Relaxed crystal structures

La2Co4Ge3Sb (P4mm), relaxed in r2SCAN:
{"group": "P4mm", "cell": {"a": 4.193, "c": 10.344}, "sites": [["La", "1a", 0, 0, 0], ["La", "1b", 0.5, 0.5, 0.4832], ["Co", "2c", 0.5, 0, 0.2394], ["Co", "2c", 0.5, 0, 0.7203], ["Ge", "1a", 0, 0, 0.3486], ["Ge", "1a", 0, 0, 0.6137], ["Ge", "1b", 0.5, 0.5, 0.1358], ["Sb", "1b", 0.5, 0.5, 0.8523]]}

La2CoGe6 (Pm), relaxed in r2SCAN:
{"group": "Pm", "cell": {"a": 4.092, "b": 4.219, "c": 11.288, "beta": 99.86}, "sites": [["La", "1a", 0, 0, 0], ["La", "1a", 0.333, 0, 0.6592], ["Co", "1b", 0.5329, 0.5, 0.1182], ["Ge", "1a", 0.5946, 0, 0.2214], ["Ge", "1a", 0.7445, 0, 0.4421], ["Ge", "1b", 0.0881, 0.5, 0.2239], ["Ge", "1b", 0.1706, 0.5, 0.4463], ["Ge", "1b", 0.4502, 0.5, 0.9052], ["Ge", "1b", 0.8856, 0.5, 0.767]]}

La2CoGeSb (P4/nmm), relaxed in r2SCAN:
{"group": "P4/nmm", "origin": 2, "cell": {"a": 4.503, "c": 13.591}, "sites": [["La", "2c", 0.25, 0.25, 0.8548], ["La", "2c", 0.25, 0.25, 0.3761], ["Co", "2a", 0.75, 0.25, 0], ["Ge", "2c", 0.25, 0.25, 0.0927], ["Sb", "2c", 0.25, 0.25, 0.6149]]}

La2Co (P-3m1), relaxed in r2SCAN:
{"group": "P-3m1", "cell": {"a": 3.958, "c": 13.43}, "sites": [["Co", "2d", "1/3", "2/3", 0.0021], ["La", "2c", 0, 0, 0.1532], ["La", "2d", "1/3", "2/3", 0.3878]]}
